Relaxed structures from a DFT study of a free-standing (100) film of 6 cation layers cut from polar orthorhombic (Pca21) ZrO2; polar axis c, 1×2 cell, bare, doped with 1 La for Zr and 1 interstitial H per 51 Å² cell

They can include metastable forms, forms that only their symmetry keeps from distorting, and reference structures, such as a clean host or a free molecule. Many lattices were held, and may come from another functional. Learned potentials proposed many of the starting structures, and made any amorphous part.

A film (1 H, 1 La, 48 O and 23 Zr atoms), relaxed in r2SCAN+rVV10:
73
Lattice="5.0622 0 0 0 10.1693 0 0 0 29.8" pbc="T T F"
O 2.505 2.487 7.013
O 2.5 7.565 7.012
O 0.016 0.083 7.165
O 0.014 5.165 7.172
Zr 1.303 3.766 7.946
Zr 1.302 8.85 7.943
Zr 3.766 1.278 8.092
Zr 3.762 6.362 8.094
O 4.882 2.798 8.829
O 4.875 7.886 8.821
O 2.443 5.043 9.039
O 2.445 10.128 9.029
O 2.441 2.511 9.621
O 2.435 7.596 9.619
O 4.853 0.322 9.887
O 4.85 5.411 9.895
Zr 3.748 3.778 10.562
Zr 3.746 8.862 10.557
Zr 1.321 1.252 10.816
Zr 1.326 6.332 10.821
O 0.282 2.943 11.476
O 0.28 8.022 11.47
O 2.678 5.057 11.812
O 2.671 10.142 11.8
O 2.688 2.521 12.217
O 2.688 7.603 12.213
O 0.281 0.421 12.575
O 0.29 5.508 12.59
Zr 1.345 3.776 13.21
Zr 1.341 8.862 13.2
Zr 3.731 1.241 13.49
Zr 3.736 6.33 13.493
O 4.778 2.979 14.119
O 4.766 8.072 14.108
O 2.387 5.062 14.503
O 2.381 10.146 14.487
O 2.379 2.521 14.85
O 2.369 7.606 14.838
O 4.771 0.445 15.236
O 4.776 5.53 15.257
Zr 3.724 8.868 15.85
Zr 3.738 3.784 15.859
Zr 1.318 1.255 16.148
Zr 1.355 6.317 16.146
O 0.297 2.997 16.791
O 0.294 8.048 16.765
O 2.7 5.071 17.148
O 2.67 10.159 17.115
O 2.701 2.549 17.518
O 2.722 7.603 17.483
O 0.253 0.39 17.868
O 0.322 5.547 17.944
Zr 1.402 3.859 18.546
Zr 1.323 8.828 18.485
Zr 3.725 1.241 18.746
Zr 3.757 6.377 18.855
O 4.969 2.824 19.489
O 4.801 8.063 19.526
O 2.303 0.057 19.66
O 2.549 5.029 19.779
O 2.331 7.672 20.133
O 2.523 2.513 20.243
O 4.68 0.411 20.581
O 4.887 5.404 20.608
Zr 3.907 3.773 21.139
Zr 3.557 9 21.168
Zr 1.238 1.289 21.269
La 1.236 6.573 21.839
O 0.226 2.776 22.225
O 2.176 10.046 22.279
O 4.346 7.697 22.372
O 2.496 4.48 22.56
H 1.778 3.857 22.788

A film (1 H, 1 La, 48 O and 23 Zr atoms), relaxed in r2SCAN+rVV10:
73
Lattice="5.0622 0 0 0 10.1693 0 0 0 30.5" pbc="T T F"
O 2.505 2.479 7.008
O 2.51 7.572 7.013
O 0.019 0.077 7.169
O 0.022 5.167 7.162
Zr 1.308 3.764 7.939
Zr 1.309 8.85 7.947
Zr 3.768 1.276 8.089
Zr 3.772 6.361 8.088
O 4.882 2.799 8.818
O 4.888 7.88 8.83
O 2.452 5.044 9.024
O 2.449 10.13 9.037
O 2.442 2.513 9.615
O 2.446 7.598 9.621
O 4.859 0.324 9.891
O 4.86 5.405 9.882
Zr 3.752 3.778 10.554
Zr 3.753 8.864 10.561
Zr 1.332 1.25 10.817
Zr 1.324 6.338 10.814
O 0.286 2.938 11.466
O 0.284 8.026 11.48
O 2.675 5.06 11.793
O 2.684 10.144 11.81
O 2.695 2.522 12.211
O 2.69 7.609 12.22
O 0.295 0.423 12.586
O 0.284 5.504 12.57
Zr 1.349 3.781 13.198
Zr 1.35 8.865 13.211
Zr 3.743 1.248 13.491
Zr 3.739 6.33 13.488
O 4.778 2.986 14.107
O 4.79 8.061 14.125
O 2.39 5.066 14.481
O 2.394 10.151 14.505
O 2.38 2.527 14.835
O 2.389 7.611 14.858
O 4.785 0.441 15.249
O 4.782 5.529 15.228
Zr 3.735 3.788 15.848
Zr 3.746 8.872 15.865
Zr 1.364 1.233 16.139
Zr 1.322 6.344 16.15
O 0.299 2.954 16.762
O 0.292 8.072 16.804
O 2.675 5.08 17.108
O 2.71 10.16 17.16
O 2.728 2.522 17.481
O 2.696 7.642 17.536
O 0.325 0.452 17.91
O 0.25 5.453 17.85
Zr 1.327 3.74 18.485
Zr 1.396 8.958 18.562
Zr 3.732 6.315 18.737
Zr 3.765 1.282 18.842
O 4.826 2.936 19.529
O 5.005 7.86 19.495
O 2.316 5.136 19.653
O 2.566 10.112 19.809
O 2.35 2.583 20.126
O 2.537 7.592 20.26
O 4.96 0.253 20.512
O 4.712 5.449 20.546
Zr 3.934 8.836 21.124
Zr 3.564 3.913 21.165
Zr 1.235 6.375 21.269
La 1.219 1.465 21.79
O 0.141 7.78 22.237
O 2.199 4.973 22.277
O 4.385 2.623 22.366
O 2.728 9.736 22.63
H 2.648 9.317 23.492

A film (1 H, 1 La, 48 O and 23 Zr atoms), relaxed in r2SCAN+rVV10:
73
Lattice="5.0622 0 0 0 10.1693 0 0 0 30.7" pbc="T T F"
O 0.946 5.029 7.006
O 0.949 10.119 7.003
O 3.305 2.459 7.215
O 3.306 7.542 7.201
Zr 4.772 1.207 7.92
Zr 4.769 6.29 7.917
Zr 2.112 3.783 8.126
Zr 2.116 8.866 8.115
O 3.53 5.047 8.781
O 3.532 10.131 8.777
O 0.593 2.662 9.066
O 0.598 7.747 9.052
O 0.903 0.137 9.637
O 0.901 5.22 9.635
O 2.995 2.835 9.971
O 3.002 7.916 9.951
Zr 4.521 4.085 10.559
Zr 4.517 9.171 10.554
Zr 1.756 1.552 10.89
Zr 1.76 6.638 10.876
O 3.259 0.28 11.459
O 3.26 5.364 11.455
O 0.224 7.709 11.837
O 0.217 2.625 11.858
O 0.604 0.067 12.272
O 0.607 5.149 12.276
O 2.623 2.425 12.698
O 2.635 7.521 12.667
Zr 4.163 1.159 13.239
Zr 4.158 6.243 13.228
Zr 1.36 3.704 13.604
Zr 1.365 8.789 13.583
O 2.889 4.969 14.141
O 2.885 10.063 14.143
O 4.903 7.71 14.544
O 4.89 2.623 14.583
O 0.234 0.104 14.947
O 0.232 5.183 14.939
O 2.254 7.905 15.35
O 2.232 2.838 15.408
Zr 3.779 4.095 15.924
Zr 3.765 9.188 15.914
Zr 0.969 1.556 16.309
Zr 0.98 6.642 16.259
O 2.493 5.356 16.832
O 2.481 0.27 16.858
O 4.539 7.719 17.203
O 4.492 2.636 17.282
O 4.898 0.085 17.617
O 4.9 5.149 17.641
O 1.915 7.553 18.003
O 1.818 2.411 18.127
Zr 3.375 6.248 18.579
Zr 3.388 1.162 18.66
Zr 0.658 8.841 18.905
Zr 0.519 3.671 19.011
O 1.984 5.089 19.571
O 2.145 10.081 19.595
O 4.299 7.647 19.806
O 4.049 2.635 19.96
O 4.619 0.007 20.308
O 4.445 5.166 20.36
O 1.655 7.858 20.695
O 1.443 2.861 20.816
Zr 2.883 4.126 21.272
Zr 3.184 9.02 21.286
Zr 0.421 6.563 21.472
La 0.438 1.301 21.979
O 2.496 0.279 22.431
O 1.794 5.385 22.362
O 4.35 7.819 22.474
O 4.061 3.24 22.811
H 4.034 3.611 23.697

A film (1 H, 1 La, 48 O and 23 Zr atoms), relaxed in r2SCAN+rVV10:
73
Lattice="5.0622 0 0 0 10.1693 0 0 0 30.3" pbc="T T F"
O 2.5 2.412 6.997
O 2.503 7.496 7.009
O 0.014 0.002 7.149
O 0.014 5.089 7.159
Zr 1.302 3.69 7.938
Zr 1.301 8.779 7.938
Zr 3.765 1.203 8.069
Zr 3.766 6.287 8.083
O 4.877 2.72 8.818
O 4.886 7.802 8.824
O 2.448 4.972 9.02
O 2.449 10.059 9.012
O 2.429 2.445 9.601
O 2.445 7.525 9.621
O 4.86 0.241 9.863
O 4.86 5.327 9.88
Zr 3.735 3.709 10.548
Zr 3.755 8.793 10.552
Zr 1.318 1.181 10.796
Zr 1.319 6.269 10.81
O 0.255 2.853 11.479
O 0.289 7.957 11.471
O 2.661 4.989 11.793
O 2.668 10.076 11.772
O 2.674 2.458 12.186
O 2.704 7.539 12.23
O 0.274 0.338 12.556
O 0.269 5.436 12.57
Zr 1.327 3.719 13.191
Zr 1.357 8.8 13.195
Zr 3.745 1.203 13.456
Zr 3.744 6.26 13.512
O 4.758 2.926 14.129
O 4.822 7.967 14.136
O 2.399 10.101 14.448
O 2.379 5.016 14.489
O 2.322 2.488 14.777
O 2.406 7.556 14.875
O 4.78 0.36 15.208
O 4.806 5.453 15.274
Zr 3.774 8.808 15.835
Zr 3.649 3.751 15.859
Zr 1.348 1.192 16.077
Zr 1.338 6.312 16.193
O 0.348 8.116 16.84
O 0.019 2.709 16.873
O 2.73 10.119 17.051
O 2.719 5.1 17.161
O 2.568 2.467 17.33
O 2.744 7.643 17.591
O 0.277 5.656 17.919
O 0.45 0.426 17.952
Zr 3.84 1.354 18.444
Zr 1.437 8.928 18.591
La 1.253 3.759 18.808
Zr 3.815 6.45 18.854
O 2.737 0.107 19.631
O 4.191 2.928 19.635
O 4.964 7.999 19.631
O 2.547 5.318 19.965
O 2.445 7.836 20.341
O 0.118 0.366 20.722
O 5.005 5.299 20.694
O 1.993 2.813 21.039
Zr 3.714 9.246 21.161
Zr 1.406 6.414 21.386
Zr 3.662 3.935 21.476
Zr 1.123 1.41 22
O 5.026 7.855 22.36
O 2.574 0.017 22.491
O 4.704 2.661 22.62
O 2.525 5.344 22.553
H 4.853 7.77 23.303

A film (1 H, 1 La, 48 O and 23 Zr atoms), relaxed in r2SCAN+rVV10:
73
Lattice="5.0622 0 0 0 10.1693 0 0 0 29.6" pbc="T T F"
O 2.529 2.378 6.981
O 2.527 7.467 6.977
O 0.04 5.059 7.126
O 0.04 10.142 7.137
Zr 1.327 3.662 7.909
Zr 1.327 8.744 7.917
Zr 3.79 1.172 8.059
Zr 3.791 6.257 8.05
O 4.911 2.688 8.796
O 4.903 7.774 8.801
O 2.474 4.94 8.985
O 2.473 10.024 8.999
O 2.47 2.407 9.594
O 2.454 7.497 9.584
O 4.884 5.296 9.843
O 4.884 0.212 9.86
Zr 3.78 3.676 10.527
Zr 3.762 8.762 10.528
Zr 1.344 1.153 10.788
Zr 1.341 6.234 10.779
O 0.316 2.842 11.444
O 0.278 7.905 11.465
O 2.691 4.957 11.746
O 2.688 10.043 11.772
O 2.73 2.42 12.202
O 2.702 7.511 12.173
O 0.299 5.391 12.539
O 0.294 0.316 12.552
Zr 1.388 3.683 13.171
Zr 1.354 8.77 13.174
Zr 3.773 6.257 13.446
Zr 3.759 1.136 13.485
O 4.839 2.854 14.099
O 4.812 7.96 14.141
O 2.423 4.984 14.418
O 2.406 10.059 14.468
O 2.371 7.542 14.767
O 2.426 2.422 14.851
O 4.804 5.402 15.2
O 4.822 0.348 15.255
Zr 3.819 3.65 15.801
Zr 3.666 8.833 15.861
Zr 1.355 6.269 16.039
Zr 1.346 1.195 16.207
O 0.4 2.996 16.807
O 0.01 7.753 16.889
O 2.773 5.014 16.986
O 2.698 10.139 17.158
O 2.56 7.545 17.322
O 2.812 2.53 17.574
O 0.241 0.498 17.908
O 0.51 5.472 17.933
Zr 3.842 6.331 18.285
Zr 1.552 3.831 18.586
Zr 3.857 1.373 18.931
La 1.299 8.849 18.862
O 0.034 2.909 19.603
O 2.813 5.205 19.576
O 4.141 7.931 19.686
O 2.514 0.275 19.968
O 2.552 2.819 20.35
H 4.281 7.291 20.422
O 4.94 0.334 20.702
O 0.078 5.698 20.854
O 1.989 8.033 21.16
Zr 3.782 4.231 21.307
Zr 1.203 1.672 21.414
Zr 3.489 9.375 21.655
Zr 1.099 6.672 22.179
O 5.04 2.989 22.284
O 2.569 5.268 22.498
O 2.383 0.558 22.599
O 4.633 8.003 22.623

A film (1 H, 1 La, 48 O and 23 Zr atoms), relaxed in r2SCAN+rVV10:
73
Lattice="5.0622 0 0 0 10.1693 0 0 0 29.9" pbc="T T F"
O 2.473 2.474 7.006
O 2.474 7.557 7.01
O 5.048 0.07 7.16
O 5.047 5.154 7.166
Zr 1.273 3.754 7.942
Zr 1.273 8.84 7.939
Zr 3.736 1.267 8.084
Zr 3.735 6.351 8.089
O 4.849 2.788 8.825
O 4.852 7.872 8.821
O 2.416 5.033 9.029
O 2.417 10.118 9.023
O 2.404 2.504 9.613
O 2.413 7.585 9.622
O 4.825 0.311 9.88
O 4.825 5.397 9.891
Zr 3.71 3.771 10.558
Zr 3.722 8.854 10.556
Zr 1.291 1.243 10.81
Zr 1.292 6.328 10.818
O 0.237 2.923 11.482
O 0.259 8.021 11.468
O 2.635 5.046 11.803
O 2.64 10.134 11.788
O 2.65 2.512 12.206
O 2.666 7.596 12.23
O 0.248 0.41 12.576
O 0.246 5.495 12.582
Zr 1.299 3.765 13.202
Zr 1.322 8.866 13.2
Zr 3.708 1.252 13.49
Zr 3.711 6.318 13.506
O 4.718 2.993 14.135
O 4.785 8.031 14.119
O 2.335 5.07 14.493
O 2.368 10.149 14.478
O 2.297 2.523 14.816
O 2.377 7.61 14.873
O 4.757 0.436 15.244
O 4.741 5.516 15.281
Zr 3.623 3.786 15.854
Zr 3.733 8.868 15.86
Zr 1.298 6.375 16.143
Zr 1.327 1.213 16.166
O 0.282 8.071 16.79
O 0.059 2.898 16.897
O 2.698 10.101 17.092
O 2.635 5.126 17.156
O 2.487 2.63 17.418
O 2.676 7.59 17.625
O 0.481 0.381 17.923
O 0.227 5.581 17.941
Zr 1.235 3.901 18.438
Zr 1.327 8.868 18.569
La 3.765 1.339 18.864
Zr 3.695 6.34 18.918
O 4.812 8.023 19.534
O 0.003 3.09 19.773
O 2.396 4.964 19.828
O 2.356 9.976 19.999
O 2.499 7.45 20.443
O 2.62 2.393 20.813
O 4.774 5.505 20.789
O 4.871 0.256 20.882
Zr 3.678 8.928 21.312
Zr 3.936 3.734 21.5
Zr 1.449 6.092 21.468
Zr 1.363 1.15 21.703
O 0.249 7.771 22.379
O 0.148 2.588 22.507
O 2.576 4.933 22.531
O 2.443 9.869 22.621
H 0.807 8.379 22.894

A film (1 H, 1 La, 48 O and 23 Zr atoms), relaxed in r2SCAN+rVV10:
73
Lattice="5.0622 0 0 0 10.1693 0 0 0 29.6" pbc="T T F"
O 2.479 2.404 7.004
O 2.509 7.521 7.03
O 0.002 0.012 7.194
O 0.017 5.12 7.174
Zr 1.293 3.698 7.941
Zr 1.301 8.788 7.966
Zr 3.745 1.215 8.1
Zr 3.766 6.303 8.107
O 4.838 2.759 8.8
O 4.888 7.82 8.857
O 2.439 4.98 9.026
O 2.425 10.071 9.071
O 2.398 2.456 9.604
O 2.448 7.535 9.638
O 4.828 0.286 9.918
O 4.842 5.353 9.904
Zr 3.717 3.718 10.546
Zr 3.752 8.802 10.585
Zr 1.333 1.174 10.832
Zr 1.31 6.289 10.828
O 0.261 2.877 11.452
O 0.315 8.009 11.487
O 2.644 4.988 11.804
O 2.686 10.076 11.842
O 2.67 2.452 12.182
O 2.712 7.538 12.24
O 0.307 0.389 12.623
O 0.27 5.482 12.584
Zr 1.301 3.721 13.152
Zr 1.371 8.797 13.229
Zr 3.752 1.221 13.497
Zr 3.734 6.266 13.552
O 4.655 3.028 14.062
O 4.8 8.015 14.135
O 2.331 5.008 14.508
O 2.401 10.1 14.542
O 2.22 2.487 14.779
O 2.402 7.564 14.873
O 4.758 0.464 15.282
O 4.755 5.508 15.303
Zr 3.546 3.775 15.836
Zr 3.767 8.825 15.876
H 0.887 3.506 15.975
Zr 1.441 1.085 16.161
Zr 1.309 6.366 16.243
O 0.332 3.033 16.612
O 0.388 8.231 16.787
O 2.666 5.068 17.149
O 2.757 10.047 17.214
O 2.811 2.389 17.321
O 2.702 7.589 17.593
O 0.278 5.736 17.945
O 0.43 0.595 17.97
Zr 1.405 8.921 18.648
Zr 3.793 1.218 18.817
La 1.321 3.779 18.85
Zr 3.782 6.441 18.924
O 4.29 2.998 19.531
O 4.789 8.15 19.475
O 2.426 0.125 19.827
O 2.558 5.287 20.017
O 2.363 7.778 20.355
O 4.882 0.4 20.635
O 5.019 5.315 20.683
O 2.159 2.694 20.912
Zr 3.729 9.039 21.332
Zr 3.695 3.93 21.509
Zr 1.348 6.412 21.547
Zr 1.189 1.267 21.789
O 5.029 7.814 22.21
O 4.872 2.626 22.464
O 2.482 10.085 22.525
O 2.529 5.229 22.596

A film (1 H, 1 La, 48 O and 23 Zr atoms), relaxed in r2SCAN+rVV10:
73
Lattice="5.0622 0 0 0 10.1693 0 0 0 29.8" pbc="T T F"
O 2.661 1.694 7.036
O 2.66 6.771 7.013
O 0.155 4.388 7.208
O 0.161 9.485 7.211
Zr 1.41 2.943 7.947
Zr 1.413 8.023 7.929
Zr 3.915 0.515 8.136
Zr 3.91 5.597 8.124
O 2.644 4.192 8.814
O 2.652 9.268 8.798
O 5.032 2.031 9.08
O 5.029 7.114 9.054
O 2.489 6.825 9.64
O 2.49 1.745 9.674
O 4.887 4.694 9.951
O 4.882 9.784 9.962
Zr 3.628 3.191 10.584
Zr 3.62 8.272 10.564
Zr 1.073 0.874 10.904
Zr 1.092 5.942 10.883
O 2.375 4.462 11.506
O 2.359 9.549 11.485
O 0.021 7.481 11.833
O 0.012 2.409 11.864
O 2.549 2.036 12.322
O 2.561 7.124 12.26
O 0.188 5.057 12.67
O 0.169 10.154 12.685
Zr 1.458 8.627 13.224
Zr 1.468 3.546 13.268
Zr 3.978 1.245 13.634
Zr 3.991 6.332 13.581
O 2.698 4.845 14.201
O 2.68 9.918 14.201
O 5.029 7.905 14.523
O 5.052 2.786 14.57
O 2.496 7.47 14.889
O 2.514 2.434 15.014
O 4.874 0.378 15.418
O 4.882 5.49 15.36
Zr 3.61 8.921 15.886
Zr 3.621 3.974 15.971
Zr 0.997 1.758 16.316
Zr 1.12 6.723 16.305
O 2.495 0.296 16.944
O 2.493 5.296 16.985
O 0.156 3.402 17.136
H 3.31 0.779 17.195
O 5.015 8.187 17.163
O 2.513 7.899 17.521
O 2.615 2.824 17.772
O 4.986 0.944 18.002
O 0.307 5.901 18.134
Zr 1.489 4.345 18.728
Zr 3.866 7.012 18.826
La 1.225 9.413 18.996
Zr 3.871 2.028 19.277
O 2.668 5.702 19.72
O 4.164 8.696 19.812
O 0.024 3.514 19.893
O 2.444 0.858 20.052
O 2.543 3.342 20.577
O 4.908 0.932 20.886
O 4.998 6.223 20.868
O 1.949 8.506 21.181
Zr 3.752 4.743 21.513
Zr 1.22 2.172 21.665
Zr 3.531 9.749 21.687
Zr 1.012 7.175 22.191
O 5.025 3.534 22.511
O 2.476 5.804 22.625
O 2.393 0.951 22.686
O 4.633 8.492 22.787

A film (1 H, 1 La, 48 O and 23 Zr atoms), relaxed in r2SCAN+rVV10:
73
Lattice="5.0622 0 0 0 10.1693 0 0 0 29.7" pbc="T T F"
O 2.382 7.175 7.016
O 2.612 2.409 7.171
O 0.096 10.157 7.157
O 5.018 4.866 7.39
Zr 1.256 8.589 7.867
Zr 1.338 3.551 8.143
Zr 3.851 1.083 8.166
Zr 3.7 6.143 8.196
O 4.687 7.784 8.712
O 2.569 9.82 8.744
O 5.009 2.546 9.166
O 2.371 4.868 9.298
O 2.188 7.439 9.614
O 2.518 2.312 9.79
O 4.864 0.102 9.93
O 4.741 5.391 10.094
Zr 3.523 8.747 10.475
Zr 3.705 3.686 10.752
Zr 1.075 1.349 10.929
H 0.847 8.632 10.896
Zr 1.347 6.124 11.002
O 0.26 8.015 11.368
O 2.348 10.016 11.472
O 0.328 3.17 11.703
O 2.699 4.913 12.058
O 2.801 7.455 12.166
O 2.651 2.395 12.502
O 0.06 0.657 12.637
O 0.37 5.673 12.85
Zr 1.44 3.816 13.487
La 1.356 8.982 13.472
Zr 3.732 6.379 13.73
Zr 3.846 1.445 13.922
O 4.518 8.142 14.304
O 4.84 3.138 14.433
O 2.403 5.131 14.766
O 2.568 0.17 14.903
O 2.443 2.67 15.212
O 2.371 7.621 15.248
O 5.007 0.409 15.467
O 4.79 5.628 15.533
Zr 3.763 8.913 16.147
Zr 3.803 3.932 16.222
Zr 1.453 1.295 16.491
Zr 1.352 6.373 16.484
O 0.312 2.996 17.085
O 0.296 8.098 17.083
O 2.775 0.024 17.485
O 2.676 5.114 17.47
O 2.712 2.566 17.911
O 2.676 7.642 17.914
O 0.344 0.461 18.194
O 0.241 5.477 18.187
Zr 1.339 3.828 18.867
Zr 1.346 8.936 18.869
Zr 3.792 1.266 19.13
Zr 3.758 6.368 19.143
O 4.892 2.893 19.808
O 4.902 7.972 19.796
O 2.446 5.09 20.067
O 2.485 10.165 20.074
O 2.486 2.527 20.668
O 2.497 7.61 20.689
O 4.934 0.276 20.846
O 4.898 5.377 20.868
Zr 3.799 3.845 21.604
Zr 3.807 8.937 21.606
Zr 1.344 1.252 21.749
Zr 1.335 6.332 21.75
O 0.049 2.645 22.525
O 0.06 7.743 22.528
O 2.531 5.044 22.681
O 2.554 10.15 22.684

A film (1 H, 1 La, 48 O and 23 Zr atoms), relaxed in r2SCAN+rVV10:
73
Lattice="5.0622 0 0 0 10.1693 0 0 0 29.7" pbc="T T F"
O 2.479 7.195 6.998
O 2.654 2.324 7.166
O 0.163 10.12 7.196
O 0.019 4.83 7.334
Zr 1.346 8.566 7.9
Zr 1.372 3.501 8.094
Zr 3.897 1.037 8.188
Zr 3.763 6.107 8.157
O 4.793 7.732 8.761
O 2.641 9.771 8.787
O 5.034 2.537 9.181
O 2.46 4.8 9.152
O 2.332 7.349 9.609
O 2.525 2.291 9.819
O 4.892 0.11 9.964
O 4.782 5.363 10.058
Zr 3.696 8.606 10.476
Zr 3.669 3.753 10.723
Zr 1.013 1.433 10.919
Zr 1.265 6.276 11.041
O 0.231 7.944 11.47
O 2.536 10.137 11.501
H 3.317 0.515 11.727
O 0.242 3.154 11.73
O 2.628 4.943 12.01
O 2.755 7.506 12.224
O 4.991 0.654 12.604
O 2.578 2.381 12.557
O 0.305 5.612 12.888
La 1.286 9.006 13.438
Zr 1.408 3.86 13.491
Zr 3.712 6.415 13.739
Zr 3.826 1.502 14.016
O 4.53 8.132 14.387
O 4.853 3.162 14.5
O 2.391 5.162 14.76
O 2.526 0.198 14.907
O 2.321 7.67 15.249
O 2.445 2.708 15.27
O 4.976 0.436 15.487
O 4.76 5.663 15.56
Zr 3.711 8.942 16.167
Zr 3.782 3.993 16.271
Zr 1.419 1.339 16.518
Zr 1.305 6.436 16.495
O 0.265 3.012 17.133
O 0.242 8.131 17.129
O 2.741 0.077 17.502
O 2.612 5.167 17.482
O 2.636 7.695 17.925
O 2.669 2.617 17.953
O 0.307 0.497 18.216
O 0.171 5.493 18.19
Zr 1.294 3.874 18.897
Zr 1.305 8.982 18.898
Zr 3.758 1.314 19.15
Zr 3.717 6.417 19.156
O 4.87 8.003 19.828
O 4.863 2.924 19.851
O 2.452 0.047 20.092
O 2.407 5.144 20.08
O 2.448 2.58 20.7
O 2.452 7.666 20.701
O 4.9 0.312 20.866
O 4.862 5.415 20.878
Zr 3.759 3.895 21.63
Zr 3.761 8.987 21.628
Zr 1.297 1.307 21.771
Zr 1.287 6.388 21.763
O 0.002 2.692 22.558
O 0.01 7.787 22.552
O 2.507 0.031 22.702
O 2.486 5.103 22.694

A film (1 H, 1 La, 48 O and 23 Zr atoms), relaxed in r2SCAN+rVV10:
73
Lattice="5.0622 0 0 0 10.1693 0 0 0 29.7" pbc="T T F"
O 2.49 2.581 6.997
O 2.602 7.748 7.006
O 0.066 5.317 7.116
O 0.024 0.184 7.174
Zr 1.302 3.89 7.921
Zr 1.356 8.994 7.926
Zr 3.783 1.421 8.08
Zr 3.833 6.495 8.069
O 4.833 2.974 8.813
O 2.509 5.166 8.911
O 5.042 7.938 8.909
O 2.492 0.089 9.004
O 2.375 2.665 9.606
O 2.548 7.729 9.619
O 4.899 0.491 9.893
O 4.904 5.499 9.856
Zr 3.651 3.969 10.52
Zr 3.762 9.07 10.557
Zr 1.225 6.664 10.744
Zr 1.321 1.425 10.89
O 0.269 8.279 11.529
O 0.064 3.029 11.564
O 2.745 0.152 11.749
O 2.574 5.343 11.699
O 2.526 2.852 12.186
O 2.64 7.809 12.313
O 0.155 5.778 12.505
O 0.554 0.595 12.692
Zr 1.214 4.146 13.017
Zr 1.334 9.038 13.353
Zr 3.636 6.509 13.542
La 3.764 1.455 13.607
O 4.743 8.231 14.17
O 0.035 3.297 14.418
O 2.424 5.06 14.499
O 2.307 10.136 14.862
O 2.412 7.599 15.019
H 1.685 3.124 15.277
O 4.782 5.788 15.289
O 2.493 2.614 15.494
O 4.823 0.392 15.566
Zr 3.79 8.895 16.023
Zr 4.02 4.068 16.099
Zr 1.4 6.348 16.284
Zr 1.373 1.049 16.575
O 0.158 2.756 17.045
O 0.291 7.966 16.967
O 2.523 4.886 17.273
O 2.726 9.935 17.493
O 0.033 5.21 17.804
O 2.609 7.382 17.81
O 0.266 0.183 18.211
O 2.425 2.218 18.177
Zr 1.129 3.662 18.768
Zr 1.278 8.67 18.813
Zr 3.664 6.08 19.004
Zr 3.688 0.978 19.178
O 4.858 7.623 19.681
O 4.909 2.522 19.803
O 2.477 4.711 19.925
O 2.423 9.811 20.095
O 4.992 4.97 20.553
O 2.462 7.251 20.564
O 2.621 2.076 20.903
O 4.894 10.084 20.879
Zr 3.881 3.49 21.553
Zr 1.335 5.957 21.607
Zr 3.772 8.554 21.554
Zr 1.347 0.846 21.802
O 0.018 7.287 22.409
O 0.128 2.347 22.531
O 2.611 4.771 22.55
O 2.515 9.665 22.703
